Relaxed surfaces of SrV2O5 (Pmmn)

Miller indices refer to the conventional cell with roughly a = 3.7 Å, b = 11.4 Å, c = 5.1 Å. A slab's termination, or an adsorbate's site, needn't be the most stable one. Unless it was free, the lattice is the bulk crystal's, which may come from another functional.

A (010) slab (20 O, 4 Sr and 8 V atoms), relaxed in r2SCAN+U:
32
Lattice="3.7062 5.1347 0 -3.7062 5.1347 0 0 0 24.9602" pbc="T T F"
O 0.878 2.585 6.426
O 0.881 7.728 6.432
V -0.797 3.083 6.753
V -0.799 8.215 6.751
O -0.928 4.74 6.924
O 2.769 4.737 6.922
O -0.966 2.322 8.434
Sr -2.792 5.79 8.356
Sr 0.917 5.793 8.358
O -0.967 7.455 8.433
O -0.941 4.749 9.911
O 2.763 4.746 9.911
V -0.942 3.124 10.172
V -0.943 8.257 10.171
O 0.907 2.486 10.401
O 0.909 7.622 10.4
O -0.944 2.653 12.064
O -0.945 7.788 12.064
V 0.911 2.017 12.294
V 0.911 7.152 12.292
O -2.795 5.527 12.555
O 0.912 5.528 12.553
O 0.886 2.82 14.032
O 0.887 7.954 14.031
Sr -0.937 4.485 14.11
Sr 2.769 4.483 14.107
O -2.787 5.536 15.54
O 0.923 5.536 15.54
V 1.056 2.058 15.714
V 1.056 7.192 15.713
O -0.973 2.553 16.036
O -0.972 7.684 16.036

A (010) slab with OH added as an adsorbate (1 H, 21 O, 4 Sr and 8 V atoms, net moment 1 μB), relaxed in r2SCAN+U with the first 10 atoms held:
34
Lattice="3.7062 5.1347 0 -3.7062 5.1347 0 0 0 24.9602" pbc="T T F"
O 0.878 2.585 6.426
O 0.881 7.728 6.432
V -0.797 3.083 6.753
V -0.799 8.215 6.751
O -0.928 4.74 6.924
O 2.769 4.737 6.922
O -0.966 2.322 8.434
Sr -2.792 5.79 8.356
Sr 0.917 5.793 8.358
O -0.967 7.455 8.433
O -0.942 4.722 9.906
O 2.768 4.715 9.906
V -0.952 3.103 10.181
V -0.931 8.232 10.184
O 0.907 2.408 10.369
O 0.911 7.561 10.439
O -0.929 2.674 12.085
O -0.956 7.782 12.084
V 0.903 1.931 12.233
V 0.916 7.162 12.377
O -2.811 5.449 12.505
O 0.935 5.545 12.648
O 0.911 2.723 13.971
Sr -0.919 4.446 14.124
Sr 2.741 4.382 14.206
O 0.906 7.915 14.158
O -2.756 5.479 15.409
V 0.839 1.998 15.592
O 0.911 5.565 15.592
V 1.127 7.191 15.932
O -0.767 2.517 16.061
O -1.514 7.801 16.272
O 0.751 8.061 17.449
H -0.18 7.986 17.711

A (010) slab with OH added as an adsorbate (1 H, 21 O, 4 Sr and 8 V atoms, net moment 1 μB), relaxed in r2SCAN+U with the first 10 atoms held:
34
Lattice="3.7062 5.1347 0 -3.7062 5.1347 0 0 0 24.9602" pbc="T T F"
O 0.878 2.585 6.426
O 0.881 7.728 6.432
V -0.797 3.083 6.753
V -0.799 8.215 6.751
O -0.928 4.74 6.924
O 2.769 4.737 6.922
O -0.966 2.322 8.434
Sr -2.792 5.79 8.356
Sr 0.917 5.793 8.358
O -0.967 7.455 8.433
O 2.761 4.747 9.908
O -0.94 4.751 9.909
V -0.952 3.127 10.171
V -0.933 8.258 10.171
O 0.907 2.474 10.364
O 0.909 7.64 10.436
O -0.927 2.665 12.067
O -0.959 7.788 12.064
V 0.907 1.974 12.222
V 0.911 7.21 12.367
O -2.801 5.488 12.492
O 0.918 5.585 12.626
O 0.914 2.779 13.955
Sr -0.918 4.493 14.116
Sr 2.739 4.477 14.144
O 0.903 8.002 14.116
O -2.779 5.547 15.398
V 0.891 2.058 15.581
O 0.919 5.626 15.612
V 1.01 7.261 15.922
O -0.739 2.55 16.009
O -1.282 7.752 16.094
O 0.897 7.971 17.575
H -0.01 8.003 17.905

A (010) slab with O added as an adsorbate (21 O, 4 Sr and 8 V atoms, net moment 2 μB), relaxed in r2SCAN+U with the first 10 atoms held:
33
Lattice="3.7062 5.1347 0 -3.7062 5.1347 0 0 0 24.9602" pbc="T T F"
O 0.878 2.585 6.426
O 0.881 7.728 6.432
V -0.797 3.083 6.753
V -0.799 8.215 6.751
O -0.928 4.74 6.924
O 2.769 4.737 6.922
O -0.966 2.322 8.434
Sr -2.792 5.79 8.356
Sr 0.917 5.793 8.358
O -0.967 7.455 8.433
O -0.94 4.712 9.907
O 2.769 4.731 9.904
V -0.94 3.092 10.177
V -0.941 8.248 10.179
O 0.93 2.426 10.403
O 0.889 7.56 10.403
O -0.942 2.559 12.026
O -0.943 7.888 12.115
V 0.906 2.03 12.306
V 0.914 7.167 12.305
O -2.727 5.568 12.594
O 0.843 5.571 12.595
Sr 2.763 4.534 13.911
O 0.775 2.848 14.101
O 1.045 7.983 14.099
Sr -0.942 4.474 15.149
O -3.2 5.557 15.565
O 1.317 5.56 15.568
V 1.017 2.014 15.654
V 0.804 7.151 15.651
O -0.94 6.996 15.858
O 0.332 2.938 16.773
O 1.495 8.083 16.763

A (010) slab (20 O, 4 Sr and 8 V atoms), relaxed in r2SCAN+U with the first 10 atoms held:
32
Lattice="3.7062 5.1347 0 -3.7062 5.1347 0 0 0 24.9602" pbc="T T F"
O 0.878 2.585 6.426
O 0.881 7.728 6.432
V -0.797 3.083 6.753
V -0.799 8.215 6.751
O -0.928 4.74 6.924
O 2.769 4.737 6.922
O -0.966 2.322 8.434
Sr -2.792 5.79 8.356
Sr 0.917 5.793 8.358
O -0.967 7.455 8.433
O -0.952 4.75 9.909
O 2.773 4.749 9.909
V -0.939 3.126 10.172
V -0.946 8.26 10.171
O 0.908 2.517 10.425
O 0.908 7.599 10.373
O -0.964 2.657 12.065
O -0.922 7.792 12.065
V 0.909 7.119 12.244
V 0.91 2.058 12.34
O 0.908 5.501 12.52
O -2.795 5.562 12.577
O 0.909 7.89 14.014
O 0.912 2.876 14.053
Sr -0.969 4.487 14.115
Sr 2.791 4.488 14.116
O 0.91 5.564 15.472
O -2.795 5.505 15.566
V 0.911 7.21 15.658
V 0.91 2.057 15.813
O -1.14 2.546 16.108
O -0.741 7.681 16.111

A (010) slab with O2H added as an adsorbate (1 H, 22 O, 4 Sr and 8 V atoms, net moment 1 μB), relaxed in r2SCAN+U with the first 10 atoms held:
35
Lattice="3.7062 5.1347 0 -3.7062 5.1347 0 0 0 24.9602" pbc="T T F"
O 0.878 2.585 6.426
O 0.881 7.728 6.432
V -0.797 3.083 6.753
V -0.799 8.215 6.751
O -0.928 4.74 6.924
O 2.769 4.737 6.922
O -0.966 2.322 8.434
Sr -2.792 5.79 8.356
Sr 0.917 5.793 8.358
O -0.967 7.455 8.433
O -0.943 4.715 9.906
O 2.768 4.723 9.904
V -0.933 3.098 10.186
V -0.95 8.239 10.179
O 0.912 2.429 10.438
O 0.906 7.54 10.371
O -0.959 2.645 12.088
O -0.926 7.819 12.084
V 0.9 7.068 12.238
V 0.919 2.033 12.373
O 0.882 5.453 12.509
O -2.759 5.551 12.656
O 0.913 7.843 13.992
O 0.911 2.795 14.142
Sr 2.785 4.457 14.104
Sr -0.998 4.381 14.256
O 0.926 5.441 15.405
O -2.89 5.604 15.584
V 0.804 7.092 15.6
V 1.092 2.104 15.919
O -0.791 7.621 16.066
O -1.579 2.594 16.355
O 0.667 3.395 17.192
H -0.492 2.083 17.878
O 0.481 2.178 17.963

A (010) slab with O2H added as an adsorbate (1 H, 22 O, 4 Sr and 8 V atoms, net moment 1 μB), relaxed in r2SCAN+U with the first 10 atoms held:
35
Lattice="3.7062 5.1347 0 -3.7062 5.1347 0 0 0 24.9602" pbc="T T F"
O 0.878 2.585 6.426
O 0.881 7.728 6.432
V -0.797 3.083 6.753
V -0.799 8.215 6.751
O -0.928 4.74 6.924
O 2.769 4.737 6.922
O -0.966 2.322 8.434
Sr -2.792 5.79 8.356
Sr 0.917 5.793 8.358
O -0.967 7.455 8.433
O -0.93 4.717 9.909
O 2.756 4.72 9.903
V -0.933 3.099 10.184
V -0.95 8.236 10.179
O 0.908 2.402 10.417
O 0.91 7.568 10.393
O -0.933 2.658 12.09
O -0.954 7.798 12.076
V 0.916 1.995 12.335
V 0.908 7.1 12.278
O 0.921 5.476 12.537
O -2.789 5.516 12.603
O 0.857 7.922 13.971
Sr -0.922 4.387 14.114
Sr 2.779 4.441 14.128
O 0.92 2.732 14.153
O 0.927 5.459 15.485
O -2.68 5.564 15.554
V 1.043 7.125 15.636
V 1.142 2.041 15.86
O -1.072 2.576 15.925
O -0.881 7.691 15.982
O 0.637 2.391 17.591
O -2.07 6.713 18.217
H -1.322 7.331 18.282

A (010) slab with O2H added as an adsorbate (1 H, 22 O, 4 Sr and 8 V atoms, net moment 1 μB), relaxed in r2SCAN+U with the first 10 atoms held:
35
Lattice="3.7062 5.1347 0 -3.7062 5.1347 0 0 0 24.9602" pbc="T T F"
O 0.878 2.585 6.426
O 0.881 7.728 6.432
V -0.797 3.083 6.753
V -0.799 8.215 6.751
O -0.928 4.74 6.924
O 2.769 4.737 6.922
O -0.966 2.322 8.434
Sr -2.792 5.79 8.356
Sr 0.917 5.793 8.358
O -0.967 7.455 8.433
O -0.946 4.723 9.905
O 2.767 4.719 9.906
V -0.957 3.104 10.179
V -0.93 8.235 10.179
O 0.905 2.414 10.366
O 0.909 7.566 10.435
O -0.932 2.662 12.081
O -0.959 7.782 12.078
V 0.902 1.935 12.225
V 0.912 7.148 12.377
O -2.806 5.451 12.489
O 0.92 5.526 12.617
O 0.909 2.737 13.96
Sr -0.946 4.427 14.108
Sr 2.765 4.372 14.11
O 0.899 7.892 14.151
O -2.774 5.525 15.386
O 0.972 5.513 15.509
V 0.826 2.038 15.588
O -0.784 2.545 16.048
V 1.125 7.102 15.974
O -1.53 7.852 16.288
H -0.384 8.675 17.179
O 0.604 8.697 17.283
O 0.822 7.35 17.775

A (010) slab with O2H added as an adsorbate (1 H, 22 O, 4 Sr and 8 V atoms, net moment 1 μB), relaxed in r2SCAN+U with the first 10 atoms held:
35
Lattice="3.7062 5.1347 0 -3.7062 5.1347 0 0 0 24.9602" pbc="T T F"
O 0.878 2.585 6.426
O 0.881 7.728 6.432
V -0.797 3.083 6.753
V -0.799 8.215 6.751
O -0.928 4.74 6.924
O 2.769 4.737 6.922
O -0.966 2.322 8.434
Sr -2.792 5.79 8.356
Sr 0.917 5.793 8.358
O -0.967 7.455 8.433
O -0.943 4.722 9.905
O 2.769 4.716 9.905
V -0.954 3.103 10.181
V -0.928 8.233 10.182
O 0.907 2.41 10.369
O 0.911 7.565 10.44
O -0.927 2.669 12.086
O -0.957 7.787 12.083
V 0.905 1.938 12.232
V 0.915 7.156 12.385
O -2.807 5.455 12.5
O 0.923 5.534 12.634
O 0.914 2.736 13.971
Sr -0.944 4.431 14.114
Sr 2.764 4.376 14.125
O 0.906 7.905 14.156
O -2.777 5.52 15.401
O 0.957 5.528 15.527
V 0.834 2.034 15.599
V 1.128 7.114 15.986
O -0.774 2.553 16.056
O -1.51 7.838 16.291
H -0.362 8.659 17.289
O 0.624 8.675 17.339
O 0.884 7.326 17.809

A (010) slab with O2H added as an adsorbate (1 H, 22 O, 4 Sr and 8 V atoms, net moment 1 μB), relaxed in r2SCAN+U with the first 10 atoms held:
35
Lattice="3.7062 5.1347 0 -3.7062 5.1347 0 0 0 24.9602" pbc="T T F"
O 0.878 2.585 6.426
O 0.881 7.728 6.432
V -0.797 3.083 6.753
V -0.799 8.215 6.751
O -0.928 4.74 6.924
O 2.769 4.737 6.922
O -0.966 2.322 8.434
Sr -2.792 5.79 8.356
Sr 0.917 5.793 8.358
O -0.967 7.455 8.433
O 2.764 4.747 9.908
O -0.942 4.751 9.908
V -0.954 3.127 10.17
V -0.931 8.258 10.171
O 0.906 2.478 10.364
O 0.909 7.64 10.436
O -0.928 2.664 12.066
O -0.958 7.783 12.064
V 0.905 1.977 12.219
V 0.913 7.197 12.371
O -2.806 5.487 12.475
O 0.921 5.569 12.604
O 0.914 2.792 13.951
Sr 2.759 4.449 14.097
Sr -0.941 4.488 14.079
O 0.904 7.971 14.124
O -2.779 5.568 15.364
O 0.929 5.595 15.528
V 0.854 2.076 15.577
O -0.771 2.557 16.022
V 1.089 7.188 15.97
O -1.423 7.826 16.212
H -0.335 8.766 17.326
O 0.647 8.782 17.345
O 0.927 7.436 17.802
